Relaxed structures: P63/mmc Co(10-10) on P63mc CuI(10-10)

6 cells of Co(10-10) on 2 of CuI(10-10), with [1-21-1] along [1-21-3]; the film is strained by +2.5% and −3.3% in the plane and +0.4% along its normal. The learned potential PET-MAD placed the film on the substrate, for up to three pairs of terminations. DFT then relaxed up to 6 Å on each side of the interface, with the rest of the substrate held and the rest of the film rigid, and the same atoms of each slab alone.

The interface (Co72Cu20I20), relaxed in r2SCAN+rVV10:
112
Lattice="4.2159 6.9639 0 -4.2159 6.9639 0 0 0 43.2" pbc="T T F"
I -0.15 4.54 6.974
I -0.149 11.504 6.974
Cu -2.253 3.825 8.249
Cu 1.963 3.825 8.249
I -2.573 8.111 8.237
I 1.643 8.111 8.237
Cu -0.527 6.647 8.297
Cu 3.689 6.647 8.297
Cu -2.034 7.034 10.511
Cu 2.182 7.034 10.511
I -2.114 4.436 10.759
I 2.102 4.436 10.759
I 0 0.901 11.921
Cu 0 3.484 11.921
I 0 7.865 11.921
Cu 0 10.448 11.921
Cu 0 0.002 14.355
I 0 4.383 14.355
Cu 0 6.966 14.355
I 0 11.347 14.355
Cu -2.108 3.484 15.572
Cu 2.108 3.484 15.572
I -2.108 7.865 15.572
I 2.108 7.865 15.572
I -2.108 4.383 18.006
I 2.108 4.383 18.006
Cu -2.108 6.966 18.006
Cu 2.108 6.966 18.006
Cu 0.004 3.379 19.107
I -0.014 0.846 19.162
I 0.002 7.824 19.179
Cu 0.004 10.374 19.157
I 0.084 4.395 21.533
I 0.032 11.203 21.658
I -2.253 8.061 22.262
I 2.138 7.621 22.443
Cu -1.319 3.019 23.223
Cu -2.6 5.581 23.222
Cu -0.284 6.748 23.198
Cu 2.186 4.191 23.298
Co -0.865 4.841 24.841
Co 3.341 7.163 24.777
Co -3.004 8.329 24.776
Co -0.892 9.475 24.817
Co 1.209 10.684 24.849
Co 1.256 5.96 24.859
Co 1.233 3.668 25.534
Co 1.229 8.328 25.491
Co -0.874 11.785 25.501
Co -0.862 2.509 25.585
Co -3.007 6.017 25.596
Co -0.876 7.135 25.565
Co 0.173 0.78 26.914
Co -1.936 4.26 26.933
Co 0.178 5.416 26.947
Co 2.304 6.581 26.905
Co -1.944 8.893 26.884
Co 0.166 10.049 26.914
Co 0.177 3.096 27.695
Co 2.291 4.255 27.668
Co -1.926 6.581 27.7
Co 0.189 7.736 27.664
Co 2.286 8.888 27.681
Co 0.184 12.365 27.692
Co -0.881 4.836 29.081
Co 1.235 5.996 29.072
Co 3.34 7.155 29.071
Co -2.986 8.318 29.069
Co -0.882 9.475 29.061
Co 1.228 10.631 29.075
Co -0.874 2.51 29.832
Co 1.236 3.672 29.836
Co -2.984 5.992 29.835
Co -0.869 7.157 29.833
Co 1.233 8.313 29.832
Co -0.876 11.795 29.837
Co 0.178 0.77 31.242
Co -1.93 4.252 31.242
Co 0.178 5.413 31.242
Co 2.286 6.573 31.242
Co -1.93 8.895 31.242
Co 0.178 10.055 31.242
Co 0.178 3.091 31.957
Co 2.286 4.252 31.957
Co -1.93 6.573 31.957
Co 0.178 7.734 31.957
Co 2.286 8.895 31.957
Co 0.178 12.377 31.957
Co -0.876 4.832 33.387
Co 1.232 5.993 33.387
Co 3.34 7.154 33.387
Co -2.984 8.314 33.387
Co -0.876 9.475 33.387
Co 1.232 10.636 33.387
Co -0.876 2.511 34.102
Co 1.232 3.672 34.102
Co -2.984 5.993 34.102
Co -0.876 7.154 34.102
Co 1.232 8.314 34.102
Co -0.876 11.796 34.102
Co 0.178 0.77 35.532
Co -1.93 4.252 35.532
Co 0.178 5.413 35.532
Co 2.286 6.573 35.532
Co -1.93 8.895 35.532
Co 0.178 10.055 35.532
Co 0.178 3.091 36.247
Co 2.286 4.252 36.247
Co -1.93 6.573 36.247
Co 0.178 7.734 36.247
Co 2.286 8.895 36.247
Co 0.178 12.377 36.247

The strained slab of P63/mmc Co(10-10) alone (Co72), relaxed in r2SCAN+rVV10:
72
Lattice="4.2159 6.9639 0 -4.2159 6.9639 0 0 0 25.6" pbc="T T F"
Co -0.876 4.836 7.144
Co 1.232 5.996 7.144
Co 3.34 7.157 7.144
Co -2.984 8.318 7.144
Co -0.876 9.478 7.144
Co 1.232 10.639 7.144
Co -0.876 2.514 7.789
Co 1.232 3.675 7.789
Co -2.984 5.996 7.789
Co -0.876 7.157 7.789
Co 1.232 8.318 7.789
Co -0.876 11.8 7.789
Co 0.178 0.773 9.198
Co -1.93 4.255 9.198
Co 0.178 5.416 9.198
Co 2.286 6.577 9.198
Co -1.93 8.898 9.198
Co 0.178 10.059 9.198
Co 0.178 3.095 9.952
Co 2.286 4.255 9.952
Co -1.93 6.577 9.952
Co 0.178 7.737 9.952
Co 2.286 8.898 9.952
Co 0.178 12.38 9.952
Co -0.876 4.835 11.355
Co 1.232 5.996 11.355
Co 3.34 7.157 11.355
Co -2.984 8.317 11.355
Co -0.876 9.478 11.355
Co 1.232 10.639 11.355
Co -0.876 2.514 12.108
Co 1.232 3.675 12.108
Co -2.984 5.996 12.108
Co -0.876 7.157 12.108
Co 1.232 8.317 12.108
Co -0.876 11.799 12.108
Co 0.178 0.773 13.515
Co -1.93 4.255 13.515
Co 0.178 5.416 13.515
Co 2.286 6.576 13.515
Co -1.93 8.898 13.515
Co 0.178 10.058 13.515
Co 0.178 3.094 14.23
Co 2.286 4.255 14.23
Co -1.93 6.576 14.23
Co 0.178 7.737 14.23
Co 2.286 8.898 14.23
Co 0.178 12.379 14.23
Co -0.876 4.835 15.66
Co 1.232 5.996 15.66
Co 3.34 7.157 15.66
Co -2.984 8.317 15.66
Co -0.876 9.478 15.66
Co 1.232 10.639 15.66
Co -0.876 2.514 16.375
Co 1.232 3.675 16.375
Co -2.984 5.996 16.375
Co -0.876 7.157 16.375
Co 1.232 8.317 16.375
Co -0.876 11.799 16.375
Co 0.178 0.773 17.805
Co -1.93 4.255 17.805
Co 0.178 5.416 17.805
Co 2.286 6.576 17.805
Co -1.93 8.898 17.805
Co 0.178 10.058 17.805
Co 0.178 3.094 18.52
Co 2.286 4.255 18.52
Co -1.93 6.576 18.52
Co 0.178 7.737 18.52
Co 2.286 8.898 18.52
Co 0.178 12.379 18.52
